Relaxed structures from a DFT study of an adlayer of atomic O on Cu(111)

They can include metastable forms and reference structures, such as a clean host or a free molecule. Learned potentials proposed many of the starting structures, and made any amorphous part.

A slab (Cu64O8), relaxed in rev-vdW-DF2 with the first 32 atoms held:
72
Lattice="10.2041 0 0 -5.102 8.837 0 0 0 20" pbc="T T F"
Cu 1.276 0.736 6
Cu 3.826 0.736 6
Cu 6.378 0.736 6
Cu 8.929 0.736 6
Cu 0 2.946 6
Cu 2.551 2.946 6
Cu 5.102 2.946 6
Cu 7.653 2.946 6
Cu -1.276 5.155 6
Cu 1.275 5.155 6
Cu 3.826 5.155 6
Cu 6.378 5.155 6
Cu -2.551 7.364 6
Cu 0 7.364 6
Cu 2.551 7.364 6
Cu 5.102 7.364 6
Cu 0 0 8.083
Cu 2.551 0 8.083
Cu 5.102 0 8.083
Cu 7.653 0 8.083
Cu -1.276 2.209 8.083
Cu 1.275 2.209 8.083
Cu 3.826 2.209 8.083
Cu 6.378 2.209 8.083
Cu -2.551 4.418 8.083
Cu 0 4.418 8.083
Cu 2.551 4.418 8.083
Cu 5.102 4.418 8.083
Cu -3.827 6.628 8.083
Cu -1.276 6.628 8.083
Cu 1.276 6.628 8.083
Cu 3.826 6.628 8.083
Cu -0.004 1.457 10.089
Cu -1.289 3.69 10.146
Cu 1.287 3.694 10.089
Cu 3.799 3.698 10.121
Cu 2.546 5.875 10.089
Cu -3.854 8.116 10.121
Cu 1.262 8.109 10.146
Cu 3.838 8.113 10.089
Cu 2.526 1.487 10.247
Cu 5.078 1.486 10.197
Cu 7.639 1.481 10.19
Cu 6.354 3.697 10.198
Cu -2.575 5.904 10.198
Cu -0.014 5.899 10.19
Cu 5.077 5.906 10.245
Cu -1.298 8.115 10.198
Cu 10.172 0.019 12.073
O -0.682 3.339 12.051
Cu 2.518 4.438 12.073
O 1.874 7.755 12.051
Cu 3.817 0.742 12.243
Cu 1.06 2.334 12.202
Cu 4.861 3.085 12.215
Cu 6.364 5.162 12.242
Cu 3.615 6.75 12.201
Cu -2.792 7.504 12.216
Cu 6.546 0.659 12.488
Cu 7.799 2.841 12.487
Cu -1.111 5.081 12.486
Cu 0.151 7.257 12.488
O 6.254 2.279 13.245
O -1.398 6.7 13.245
O 10.032 0.098 13.964
Cu 1.594 0.557 13.978
Cu 2.866 2.758 13.978
O 2.382 4.517 13.964
Cu 4.148 4.975 13.979
Cu 5.418 7.177 13.979
O 3.343 1.014 14.07
O 5.897 5.433 14.071

A slab (Cu64O9), relaxed in rev-vdW-DF2 with the first 32 atoms held:
73
Lattice="10.2041 0 0 -5.102 8.837 0 0 0 20" pbc="T T F"
Cu 1.276 0.736 6
Cu 3.826 0.736 6
Cu 6.378 0.736 6
Cu 8.929 0.736 6
Cu 0 2.946 6
Cu 2.551 2.946 6
Cu 5.102 2.946 6
Cu 7.653 2.946 6
Cu -1.276 5.155 6
Cu 1.275 5.155 6
Cu 3.826 5.155 6
Cu 6.378 5.155 6
Cu -2.551 7.364 6
Cu 0 7.364 6
Cu 2.551 7.364 6
Cu 5.102 7.364 6
Cu 0 0 8.083
Cu 2.551 0 8.083
Cu 5.102 0 8.083
Cu 7.653 0 8.083
Cu -1.276 2.209 8.083
Cu 1.275 2.209 8.083
Cu 3.826 2.209 8.083
Cu 6.378 2.209 8.083
Cu -2.551 4.418 8.083
Cu 0 4.418 8.083
Cu 2.551 4.418 8.083
Cu 5.102 4.418 8.083
Cu -3.827 6.628 8.083
Cu -1.276 6.628 8.083
Cu 1.276 6.628 8.083
Cu 3.826 6.628 8.083
Cu 5.125 1.476 10.064
Cu -1.27 3.682 10.066
Cu 6.373 3.691 10.121
Cu -2.547 5.916 10.119
Cu -1.279 8.071 10.076
Cu 3.796 8.1 10.146
Cu 0.001 1.455 10.168
Cu 7.618 1.462 10.218
Cu 1.285 3.682 10.17
Cu 3.806 3.692 10.187
Cu -0.001 5.926 10.198
Cu 2.547 5.903 10.171
Cu 5.087 5.916 10.158
Cu -3.872 8.109 10.199
Cu 1.244 8.113 10.246
Cu 2.554 1.458 10.257
O -1.211 3.663 12.021
Cu 4.782 0.18 12.118
Cu 5.129 2.896 12.101
Cu 6.444 5.188 12.103
Cu -2.582 7.403 12.132
Cu 8.895 0.692 12.169
O 3.048 1.142 12.211
Cu 1.246 5.237 12.21
Cu 2.596 7.363 12.209
Cu 3.947 5.169 12.287
Cu 7.525 2.855 12.746
Cu -1.294 5.342 12.745
Cu 1.375 0.563 12.899
Cu 2.808 2.911 12.859
Cu 0.145 2.949 12.982
O 2.547 4.623 13.421
Cu 5.192 7.154 13.502
O 9.957 0.064 13.589
O 6.065 2.225 13.606
O 5.385 5.388 13.616
O -1.5 6.907 13.629
Cu 6.672 0.537 13.719
Cu 0.276 7.19 13.729
O 1.426 2.18 13.953
O 2.01 7.64 13.995

A slab (Cu64O9), relaxed in rev-vdW-DF2 with the first 32 atoms held:
73
Lattice="10.2041 0 0 -5.102 8.837 0 0 0 20" pbc="T T F"
Cu 1.276 0.736 6
Cu 3.826 0.736 6
Cu 6.378 0.736 6
Cu 8.929 0.736 6
Cu 0 2.946 6
Cu 2.551 2.946 6
Cu 5.102 2.946 6
Cu 7.653 2.946 6
Cu -1.276 5.155 6
Cu 1.275 5.155 6
Cu 3.826 5.155 6
Cu 6.378 5.155 6
Cu -2.551 7.364 6
Cu 0 7.364 6
Cu 2.551 7.364 6
Cu 5.102 7.364 6
Cu 0 0 8.083
Cu 2.551 0 8.083
Cu 5.102 0 8.083
Cu 7.653 0 8.083
Cu -1.276 2.209 8.083
Cu 1.275 2.209 8.083
Cu 3.826 2.209 8.083
Cu 6.378 2.209 8.083
Cu -2.551 4.418 8.083
Cu 0 4.418 8.083
Cu 2.551 4.418 8.083
Cu 5.102 4.418 8.083
Cu -3.827 6.628 8.083
Cu -1.276 6.628 8.083
Cu 1.276 6.628 8.083
Cu 3.826 6.628 8.083
Cu 5.146 1.474 10.071
Cu -1.277 3.683 10.057
Cu 6.352 3.701 10.118
Cu -2.58 5.904 10.118
Cu 2.537 5.908 10.091
Cu -1.255 8.062 10.071
Cu 3.805 8.104 10.09
Cu 0.014 1.463 10.165
Cu 2.563 1.466 10.188
Cu 7.633 1.457 10.229
Cu 1.291 3.675 10.165
Cu 3.803 3.721 10.234
Cu 0.004 5.917 10.229
Cu 5.037 5.929 10.241
Cu -3.872 8.101 10.235
Cu 1.285 8.095 10.348
O -1.238 3.659 12.003
Cu 4.777 0.187 12.132
Cu 8.975 0.589 12.133
O 3.079 1.168 12.104
Cu 5.149 2.923 12.12
Cu 6.401 5.141 12.124
Cu 1.426 5.189 12.133
Cu -2.507 7.334 12.12
Cu 3.401 6.873 12.19
Cu 7.543 2.752 12.697
Cu -1.163 5.346 12.698
Cu 1.44 0.514 12.773
Cu 2.825 2.914 12.772
Cu 0.139 2.864 12.861
Cu 6.854 0.394 13.492
O 6.099 2.032 13.53
O 2.577 4.572 13.507
O -1.262 6.955 13.531
Cu 0.534 7.122 13.494
O 4.982 8.738 13.507
O 2.298 7.51 13.644
Cu 4.324 4.898 13.677
Cu 5.573 7.061 13.677
O 1.423 2.124 13.84
O 6.059 5.338 13.99

A slab (Cu64O9), relaxed in rev-vdW-DF2 with the first 32 atoms held:
73
Lattice="10.2041 0 0 -5.102 8.837 0 0 0 20" pbc="T T F"
Cu 1.276 0.736 6
Cu 3.826 0.736 6
Cu 6.378 0.736 6
Cu 8.929 0.736 6
Cu 0 2.946 6
Cu 2.551 2.946 6
Cu 5.102 2.946 6
Cu 7.653 2.946 6
Cu -1.276 5.155 6
Cu 1.275 5.155 6
Cu 3.826 5.155 6
Cu 6.378 5.155 6
Cu -2.551 7.364 6
Cu 0 7.364 6
Cu 2.551 7.364 6
Cu 5.102 7.364 6
Cu 0 0 8.083
Cu 2.551 0 8.083
Cu 5.102 0 8.083
Cu 7.653 0 8.083
Cu -1.276 2.209 8.083
Cu 1.275 2.209 8.083
Cu 3.826 2.209 8.083
Cu 6.378 2.209 8.083
Cu -2.551 4.418 8.083
Cu 0 4.418 8.083
Cu 2.551 4.418 8.083
Cu 5.102 4.418 8.083
Cu -3.827 6.628 8.083
Cu -1.276 6.628 8.083
Cu 1.276 6.628 8.083
Cu 3.826 6.628 8.083
Cu 5.121 1.484 10.06
Cu -1.271 3.68 10.073
Cu 6.376 3.676 10.116
Cu -2.546 5.896 10.116
Cu -1.276 8.079 10.059
Cu 0.002 1.461 10.167
Cu 7.616 1.461 10.216
Cu 1.286 3.686 10.167
Cu 3.804 3.696 10.189
Cu -0.008 5.93 10.216
Cu 2.528 5.909 10.178
Cu 5.078 5.905 10.166
Cu -3.851 8.113 10.19
Cu 1.235 8.124 10.19
Cu 3.8 8.111 10.178
Cu 2.559 1.468 10.27
O -1.191 3.634 12.038
Cu 4.828 0.158 12.098
Cu 5.117 2.894 12.106
Cu 6.436 5.121 12.117
Cu -2.498 7.376 12.105
Cu 8.853 0.745 12.229
O 3.104 1.152 12.228
Cu 1.229 5.216 12.228
Cu 2.452 7.421 12.193
Cu 3.861 5.149 12.335
Cu 5.125 7.336 12.338
Cu 7.519 2.884 12.781
Cu -1.289 5.301 12.783
Cu 1.437 0.534 12.905
Cu 2.805 2.904 12.906
Cu 0.133 2.865 13.004
O 5.304 5.772 13.419
O 2.486 4.598 13.487
O 4.913 8.801 13.489
O 6.049 2.291 13.648
O -1.512 6.871 13.65
Cu 6.639 0.595 13.765
Cu 0.253 7.208 13.765
O 1.431 2.116 13.975
O 1.978 7.695 14.011

A slab (Cu64O9), relaxed in rev-vdW-DF2 with the first 32 atoms held:
73
Lattice="10.2041 0 0 -5.102 8.837 0 0 0 20" pbc="T T F"
Cu 1.276 0.736 6
Cu 3.826 0.736 6
Cu 6.378 0.736 6
Cu 8.929 0.736 6
Cu 0 2.946 6
Cu 2.551 2.946 6
Cu 5.102 2.946 6
Cu 7.653 2.946 6
Cu -1.276 5.155 6
Cu 1.275 5.155 6
Cu 3.826 5.155 6
Cu 6.378 5.155 6
Cu -2.551 7.364 6
Cu 0 7.364 6
Cu 2.551 7.364 6
Cu 5.102 7.364 6
Cu 0 0 8.083
Cu 2.551 0 8.083
Cu 5.102 0 8.083
Cu 7.653 0 8.083
Cu -1.276 2.209 8.083
Cu 1.275 2.209 8.083
Cu 3.826 2.209 8.083
Cu 6.378 2.209 8.083
Cu -2.551 4.418 8.083
Cu 0 4.418 8.083
Cu 2.551 4.418 8.083
Cu 5.102 4.418 8.083
Cu -3.827 6.628 8.083
Cu -1.276 6.628 8.083
Cu 1.276 6.628 8.083
Cu 3.826 6.628 8.083
Cu 5.135 1.503 10.112
Cu -1.318 3.682 10.075
Cu 3.798 3.69 10.091
Cu 5.114 5.894 10.13
Cu -3.851 8.108 10.139
Cu -1.258 8.091 10.071
Cu -0.008 1.433 10.158
Cu 7.633 1.457 10.224
Cu 1.253 3.675 10.162
Cu 6.397 3.67 10.189
Cu -2.529 5.913 10.157
Cu 0.017 5.948 10.199
Cu 2.513 5.921 10.166
Cu 1.232 8.144 10.186
Cu 3.784 8.096 10.165
Cu 2.551 1.434 10.263
O -0.566 3.671 11.865
O 3.886 3.474 12.011
Cu 4.863 0.19 12.148
Cu -2.535 7.485 12.135
Cu 8.922 0.666 12.204
Cu 6.53 5.139 12.202
Cu 2.4 7.443 12.208
Cu 5.131 7.421 12.207
O 2.913 0.881 12.282
Cu 1.319 5.199 12.27
Cu 3.785 5.408 12.289
Cu -1.161 5.324 12.517
Cu 5.455 2.762 12.588
Cu 8.032 2.984 12.552
Cu 1.178 0.601 12.98
Cu 2.491 2.62 12.958
O 5.282 5.936 13.341
O -1.53 6.765 13.58
O 6.787 2.352 13.737
O 1.586 4.046 13.749
Cu 6.865 0.552 13.791
Cu 0.214 7.181 13.762
O -0.401 1.026 13.855
Cu 0.308 2.726 13.9
O 1.941 7.609 14.056

A slab (Cu64O10), relaxed in rev-vdW-DF2 with the first 32 atoms held:
74
Lattice="10.2041 0 0 -5.102 8.837 0 0 0 20" pbc="T T F"
Cu 1.276 0.736 6
Cu 3.826 0.736 6
Cu 6.378 0.736 6
Cu 8.929 0.736 6
Cu 0 2.946 6
Cu 2.551 2.946 6
Cu 5.102 2.946 6
Cu 7.653 2.946 6
Cu -1.276 5.155 6
Cu 1.275 5.155 6
Cu 3.826 5.155 6
Cu 6.378 5.155 6
Cu -2.551 7.364 6
Cu 0 7.364 6
Cu 2.551 7.364 6
Cu 5.102 7.364 6
Cu 0 0 8.083
Cu 2.551 0 8.083
Cu 5.102 0 8.083
Cu 7.653 0 8.083
Cu -1.276 2.209 8.083
Cu 1.275 2.209 8.083
Cu 3.826 2.209 8.083
Cu 6.378 2.209 8.083
Cu -2.551 4.418 8.083
Cu 0 4.418 8.083
Cu 2.551 4.418 8.083
Cu 5.102 4.418 8.083
Cu -3.827 6.628 8.083
Cu -1.276 6.628 8.083
Cu 1.276 6.628 8.083
Cu 3.826 6.628 8.083
Cu 2.603 1.449 10.106
Cu -0.072 1.452 10.105
Cu 1.263 3.703 10.097
Cu -0.02 5.909 10.143
Cu 2.55 5.908 10.144
Cu 5.104 1.5 10.178
Cu 7.631 1.496 10.176
Cu -1.286 3.71 10.21
Cu 3.814 3.708 10.21
Cu 6.366 3.722 10.207
Cu -2.552 5.917 10.155
Cu 5.085 5.916 10.155
Cu -3.833 8.063 10.152
Cu -1.281 8.086 10.152
Cu 1.266 8.123 10.207
Cu 3.815 8.082 10.154
O 1.263 1.712 11.596
Cu 1.264 5.068 12.113
Cu 3.845 0.695 12.175
Cu 8.886 0.696 12.173
Cu 6.367 5.343 12.18
Cu 6.368 0.8 12.319
Cu 7.634 3.044 12.346
Cu 5.09 3.052 12.341
Cu -1.275 5.225 12.277
Cu 3.806 5.226 12.277
Cu -0.015 7.331 12.261
Cu 2.544 7.333 12.259
Cu 0.026 2.836 12.474
Cu 2.501 2.843 12.469
O -1.183 3.727 13.442
O 3.703 3.731 13.449
O 1.263 8.103 13.384
O 6.36 2.274 13.467
O -1.064 6.556 13.593
O 3.6 6.564 13.591
Cu 1.274 0.749 13.844
O 3.068 0.431 13.866
O 9.683 0.438 13.856
O 6.364 6.127 13.879
Cu -2.613 7.494 13.903
Cu 5.147 7.5 13.903

A slab (Cu64O10), relaxed in rev-vdW-DF2 with the first 32 atoms held:
74
Lattice="10.2041 0 0 -5.102 8.837 0 0 0 20" pbc="T T F"
Cu 1.276 0.736 6
Cu 3.826 0.736 6
Cu 6.378 0.736 6
Cu 8.929 0.736 6
Cu 0 2.946 6
Cu 2.551 2.946 6
Cu 5.102 2.946 6
Cu 7.653 2.946 6
Cu -1.276 5.155 6
Cu 1.275 5.155 6
Cu 3.826 5.155 6
Cu 6.378 5.155 6
Cu -2.551 7.364 6
Cu 0 7.364 6
Cu 2.551 7.364 6
Cu 5.102 7.364 6
Cu 0 0 8.083
Cu 2.551 0 8.083
Cu 5.102 0 8.083
Cu 7.653 0 8.083
Cu -1.276 2.209 8.083
Cu 1.275 2.209 8.083
Cu 3.826 2.209 8.083
Cu 6.378 2.209 8.083
Cu -2.551 4.418 8.083
Cu 0 4.418 8.083
Cu 2.551 4.418 8.083
Cu 5.102 4.418 8.083
Cu -3.827 6.628 8.083
Cu -1.276 6.628 8.083
Cu 1.276 6.628 8.083
Cu 3.826 6.628 8.083
Cu -0.04 1.512 10.128
Cu 1.275 3.704 10.146
Cu 3.82 3.724 10.099
Cu -2.586 5.866 10.073
Cu 5.02 5.889 10.114
Cu 1.258 8.1 10.079
Cu 2.669 1.519 10.17
Cu 5.131 1.495 10.16
Cu 7.683 1.517 10.193
Cu -1.292 3.683 10.222
Cu -0.026 5.9 10.154
Cu 2.512 5.922 10.207
Cu -3.854 7.96 10.187
Cu -1.291 8.07 10.162
Cu 3.798 8.116 10.193
Cu 6.357 3.701 10.352
O 1.309 0.657 11.41
O 0.994 8.745 11.96
Cu 4.123 2.501 12.149
Cu -1.432 5.253 12.089
Cu 6.311 5.603 12.095
Cu 3.73 5.046 12.222
Cu 1.156 5.108 12.199
Cu 9.112 0.804 12.285
Cu 3.123 0.294 12.368
Cu 1.186 2.293 12.37
Cu 2.406 7.581 12.405
Cu 6.74 1.553 12.626
Cu -0.147 7.465 12.696
O 0.732 3.719 13.404
O 3.421 6.503 13.407
Cu -1.03 3.267 13.458
O 4.01 3.687 13.552
O 7.455 2.825 13.741
Cu 5.827 3.683 13.74
O -1.103 6.256 13.652
O 9.643 0.234 14.037
O 6.191 5.78 14.009
Cu 5.027 7.254 13.996
Cu 1.229 0.441 14.249
Cu -2.709 7.119 14.165
O 3.01 0.067 14.265

A slab (Cu64O10), relaxed in rev-vdW-DF2 with the first 32 atoms held:
74
Lattice="10.2041 0 0 -5.102 8.837 0 0 0 20" pbc="T T F"
Cu 1.276 0.736 6
Cu 3.826 0.736 6
Cu 6.378 0.736 6
Cu 8.929 0.736 6
Cu 0 2.946 6
Cu 2.551 2.946 6
Cu 5.102 2.946 6
Cu 7.653 2.946 6
Cu -1.276 5.155 6
Cu 1.275 5.155 6
Cu 3.826 5.155 6
Cu 6.378 5.155 6
Cu -2.551 7.364 6
Cu 0 7.364 6
Cu 2.551 7.364 6
Cu 5.102 7.364 6
Cu 0 0 8.083
Cu 2.551 0 8.083
Cu 5.102 0 8.083
Cu 7.653 0 8.083
Cu -1.276 2.209 8.083
Cu 1.275 2.209 8.083
Cu 3.826 2.209 8.083
Cu 6.378 2.209 8.083
Cu -2.551 4.418 8.083
Cu 0 4.418 8.083
Cu 2.551 4.418 8.083
Cu 5.102 4.418 8.083
Cu -3.827 6.628 8.083
Cu -1.276 6.628 8.083
Cu 1.276 6.628 8.083
Cu 3.826 6.628 8.083
Cu 2.595 1.448 10.107
Cu -0.057 1.463 10.107
Cu 1.27 3.722 10.113
Cu -0.015 5.916 10.15
Cu 5.084 5.918 10.139
Cu -1.273 8.065 10.143
Cu 5.101 1.491 10.156
Cu 7.644 1.494 10.174
Cu -1.284 3.72 10.214
Cu 3.803 3.718 10.189
Cu 6.367 3.716 10.181
Cu -2.539 5.914 10.166
Cu 2.546 5.924 10.152
Cu -3.83 8.061 10.16
Cu 1.255 8.113 10.192
Cu 3.807 8.083 10.17
O 1.273 1.653 11.645
Cu 3.848 0.652 12.117
Cu 1.275 5.116 12.127
Cu 6.38 5.311 12.142
Cu 8.921 0.685 12.194
Cu 6.371 0.757 12.227
Cu 5.051 3.029 12.277
Cu 3.806 5.234 12.252
Cu 2.467 7.393 12.294
Cu 0.01 2.818 12.437
Cu 2.493 2.832 12.449
Cu 7.604 3.06 12.353
Cu -1.3 5.381 12.368
O 6.302 2.229 13.395
O -1.209 3.734 13.38
O 3.696 3.725 13.42
O 0.206 5.937 13.392
O 3.572 6.573 13.549
O 1.471 8.336 13.593
Cu -0.24 7.67 13.729
O 9.883 0.437 13.793
Cu 1.513 0.597 13.793
Cu -2.614 7.184 13.79
O 3.33 0.021 13.869
O 6.279 5.948 13.893
Cu 5.159 7.452 13.872

A slab (Cu64O10), relaxed in rev-vdW-DF2 with the first 32 atoms held:
74
Lattice="10.2041 0 0 -5.102 8.837 0 0 0 20" pbc="T T F"
Cu 1.276 0.736 6
Cu 3.826 0.736 6
Cu 6.378 0.736 6
Cu 8.929 0.736 6
Cu 0 2.946 6
Cu 2.551 2.946 6
Cu 5.102 2.946 6
Cu 7.653 2.946 6
Cu -1.276 5.155 6
Cu 1.275 5.155 6
Cu 3.826 5.155 6
Cu 6.378 5.155 6
Cu -2.551 7.364 6
Cu 0 7.364 6
Cu 2.551 7.364 6
Cu 5.102 7.364 6
Cu 0 0 8.083
Cu 2.551 0 8.083
Cu 5.102 0 8.083
Cu 7.653 0 8.083
Cu -1.276 2.209 8.083
Cu 1.275 2.209 8.083
Cu 3.826 2.209 8.083
Cu 6.378 2.209 8.083
Cu -2.551 4.418 8.083
Cu 0 4.418 8.083
Cu 2.551 4.418 8.083
Cu 5.102 4.418 8.083
Cu -3.827 6.628 8.083
Cu -1.276 6.628 8.083
Cu 1.276 6.628 8.083
Cu 3.826 6.628 8.083
Cu 5.114 1.447 10.132
Cu 2.524 1.483 10.056
Cu 6.369 3.669 10.136
Cu -2.541 5.925 10.134
Cu 2.573 5.884 10.136
Cu 3.824 8.097 10.114
Cu -0.026 1.484 10.178
Cu 7.619 1.462 10.169
Cu -1.297 3.705 10.199
Cu 1.254 3.693 10.171
Cu 3.824 3.68 10.208
Cu -0.001 5.927 10.161
Cu 5.098 5.909 10.162
Cu -3.862 8.099 10.23
Cu -1.264 8.093 10.161
Cu 1.275 8.096 10.182
O 2.812 1.212 11.952
Cu 8.828 0.697 12.15
Cu 6.446 5.155 12.105
Cu 2.659 7.329 12.121
Cu 5.128 2.856 12.206
Cu 1.243 5.269 12.164
Cu -2.595 7.365 12.249
Cu 7.633 2.879 12.282
Cu -0.067 3.002 12.275
Cu 3.946 5.138 12.291
Cu -1.235 5.245 12.283
Cu 1.203 0.55 12.736
Cu 2.686 2.977 12.682
Cu 4.035 0.58 13.129
O -1.354 3.739 13.425
O 2.503 4.64 13.4
O 1.132 2.294 13.503
O 6.343 2.275 13.504
Cu 5.157 7.134 13.504
O 9.864 0.03 13.574
O 5.377 5.37 13.603
O -1.46 6.619 13.555
Cu 6.775 0.53 13.702
Cu 0.29 7.065 13.724
O 2.075 7.563 13.866
O -0.012 8.829 14.433

A slab (Cu64O11), relaxed in rev-vdW-DF2 with the first 32 atoms held:
75
Lattice="10.2041 0 0 -5.102 8.837 0 0 0 20" pbc="T T F"
Cu 1.276 0.736 6
Cu 3.826 0.736 6
Cu 6.378 0.736 6
Cu 8.929 0.736 6
Cu 0 2.946 6
Cu 2.551 2.946 6
Cu 5.102 2.946 6
Cu 7.653 2.946 6
Cu -1.276 5.155 6
Cu 1.275 5.155 6
Cu 3.826 5.155 6
Cu 6.378 5.155 6
Cu -2.551 7.364 6
Cu 0 7.364 6
Cu 2.551 7.364 6
Cu 5.102 7.364 6
Cu 0 0 8.083
Cu 2.551 0 8.083
Cu 5.102 0 8.083
Cu 7.653 0 8.083
Cu -1.276 2.209 8.083
Cu 1.275 2.209 8.083
Cu 3.826 2.209 8.083
Cu 6.378 2.209 8.083
Cu -2.551 4.418 8.083
Cu 0 4.418 8.083
Cu 2.551 4.418 8.083
Cu 5.102 4.418 8.083
Cu -3.827 6.628 8.083
Cu -1.276 6.628 8.083
Cu 1.276 6.628 8.083
Cu 3.826 6.628 8.083
Cu 1.264 3.705 10.108
Cu -0.026 5.903 10.144
Cu 2.559 5.904 10.145
Cu -1.294 8.087 10.143
Cu 3.827 8.085 10.143
Cu -0.034 1.468 10.157
Cu 2.563 1.469 10.158
Cu 5.091 1.473 10.156
Cu 7.641 1.471 10.153
Cu -1.281 3.702 10.202
Cu 3.807 3.702 10.202
Cu 6.366 3.718 10.155
Cu -2.556 5.915 10.153
Cu 5.088 5.914 10.156
Cu -3.834 8.077 10.157
Cu 1.267 8.094 10.195
O 1.259 1.77 11.733
Cu 1.268 5.146 12.128
Cu 3.829 0.675 12.175
Cu 8.899 0.677 12.172
Cu 5.108 2.953 12.228
Cu 7.615 2.951 12.23
Cu 6.368 5.286 12.174
Cu 6.366 0.726 12.283
Cu -1.317 5.208 12.284
Cu 3.848 5.204 12.289
Cu -0.041 7.323 12.252
Cu 2.573 7.323 12.25
Cu -0.111 2.809 12.645
Cu 2.633 2.817 12.639
O 6.362 2.204 13.406
O 1.265 8.061 13.371
O -1.45 3.729 13.46
O 3.974 3.723 13.471
O 1.26 3.865 13.451
O -1.049 6.518 13.599
O 3.582 6.522 13.6
Cu 1.27 0.666 13.803
O 3.067 0.369 13.862
O 9.676 0.37 13.853
O 6.367 6.063 13.878
Cu -2.61 7.429 13.914
Cu 5.144 7.43 13.913

A slab (Cu64O11), relaxed in rev-vdW-DF2 with the first 32 atoms held:
75
Lattice="10.2041 0 0 -5.102 8.837 0 0 0 20" pbc="T T F"
Cu 1.276 0.736 6
Cu 3.826 0.736 6
Cu 6.378 0.736 6
Cu 8.929 0.736 6
Cu 0 2.946 6
Cu 2.551 2.946 6
Cu 5.102 2.946 6
Cu 7.653 2.946 6
Cu -1.276 5.155 6
Cu 1.275 5.155 6
Cu 3.826 5.155 6
Cu 6.378 5.155 6
Cu -2.551 7.364 6
Cu 0 7.364 6
Cu 2.551 7.364 6
Cu 5.102 7.364 6
Cu 0 0 8.083
Cu 2.551 0 8.083
Cu 5.102 0 8.083
Cu 7.653 0 8.083
Cu -1.276 2.209 8.083
Cu 1.275 2.209 8.083
Cu 3.826 2.209 8.083
Cu 6.378 2.209 8.083
Cu -2.551 4.418 8.083
Cu 0 4.418 8.083
Cu 2.551 4.418 8.083
Cu 5.102 4.418 8.083
Cu -3.827 6.628 8.083
Cu -1.276 6.628 8.083
Cu 1.276 6.628 8.083
Cu 3.826 6.628 8.083
Cu -0.046 1.445 10.136
Cu 2.577 1.448 10.139
Cu 1.263 3.697 10.138
Cu -0.025 5.903 10.146
Cu 2.559 5.905 10.147
Cu -1.294 8.09 10.145
Cu 3.827 8.087 10.146
Cu 5.091 1.48 10.159
Cu 7.64 1.478 10.157
Cu -1.29 3.708 10.205
Cu 3.817 3.708 10.203
Cu 6.366 3.72 10.161
Cu -2.554 5.917 10.153
Cu 5.086 5.916 10.156
Cu -3.833 8.075 10.162
Cu 1.267 8.098 10.189
O 1.26 2.048 11.57
Cu 1.269 5.205 12.15
Cu 3.803 0.712 12.176
Cu 8.929 0.715 12.172
Cu 5.103 2.971 12.238
Cu 7.621 2.97 12.243
Cu 6.368 5.3 12.171
Cu -0.049 7.358 12.242
Cu 2.584 7.359 12.239
Cu 6.367 0.744 12.274
Cu -1.32 5.227 12.306
Cu 3.852 5.22 12.311
Cu -0.112 2.874 12.68
Cu 2.635 2.873 12.687
O 6.362 2.213 13.404
O 1.266 8.079 13.364
O 4.002 3.749 13.51
O -1.475 3.757 13.499
O 1.261 3.932 13.481
O -1.059 6.568 13.591
O 3.593 6.571 13.591
O 6.367 6.134 13.844
O 3.063 0.45 13.881
O 9.682 0.451 13.871
Cu 1.271 0.747 13.877
Cu -2.611 7.499 13.896
Cu 5.146 7.5 13.894

A slab (Cu64O11), relaxed in rev-vdW-DF2 with the first 32 atoms held:
75
Lattice="10.2041 0 0 -5.102 8.837 0 0 0 20" pbc="T T F"
Cu 1.276 0.736 6
Cu 3.826 0.736 6
Cu 6.378 0.736 6
Cu 8.929 0.736 6
Cu 0 2.946 6
Cu 2.551 2.946 6
Cu 5.102 2.946 6
Cu 7.653 2.946 6
Cu -1.276 5.155 6
Cu 1.275 5.155 6
Cu 3.826 5.155 6
Cu 6.378 5.155 6
Cu -2.551 7.364 6
Cu 0 7.364 6
Cu 2.551 7.364 6
Cu 5.102 7.364 6
Cu 0 0 8.083
Cu 2.551 0 8.083
Cu 5.102 0 8.083
Cu 7.653 0 8.083
Cu -1.276 2.209 8.083
Cu 1.275 2.209 8.083
Cu 3.826 2.209 8.083
Cu 6.378 2.209 8.083
Cu -2.551 4.418 8.083
Cu 0 4.418 8.083
Cu 2.551 4.418 8.083
Cu 5.102 4.418 8.083
Cu -3.827 6.628 8.083
Cu -1.276 6.628 8.083
Cu 1.276 6.628 8.083
Cu 3.826 6.628 8.083
Cu 3.818 3.685 10.124
Cu -0.022 5.873 10.125
Cu -3.843 8.113 10.142
Cu -1.3 8.12 10.126
Cu 1.297 8.101 10.135
Cu -0.02 1.497 10.201
Cu 2.545 1.474 10.17
Cu 5.089 1.457 10.16
Cu 7.646 1.488 10.192
Cu -1.295 3.687 10.174
Cu 1.26 3.666 10.159
Cu 6.366 3.697 10.166
Cu -2.571 5.894 10.175
Cu 2.542 5.915 10.152
Cu 5.109 5.899 10.156
Cu 3.822 8.133 10.177
Cu 0.015 7.305 12.085
Cu 1.266 0.836 12.247
Cu 2.474 2.912 12.237
Cu 5.107 2.951 12.191
Cu 3.904 5.117 12.187
Cu 1.261 5.265 12.208
Cu 5.157 7.315 12.238
Cu -2.561 7.363 12.213
Cu 6.332 0.745 12.274
Cu 7.576 2.955 12.281
Cu -1.309 5.244 12.295
Cu 2.539 7.309 12.309
Cu 3.855 0.709 12.393
Cu 0.048 2.99 12.354
Cu 6.327 5.173 12.438
Cu 8.925 0.845 12.458
O 2.539 4.446 13.288
O 3.822 2.315 13.383
O 0.019 4.57 13.396
O 3.944 6.51 13.393
O 0.055 8.584 13.394
O -5.012 8.799 13.371
O -2.633 8.821 13.397
O 2.48 8.833 13.404
O -1.307 2.467 13.494
O 6.269 3.6 13.477
O -2.561 6.007 13.479
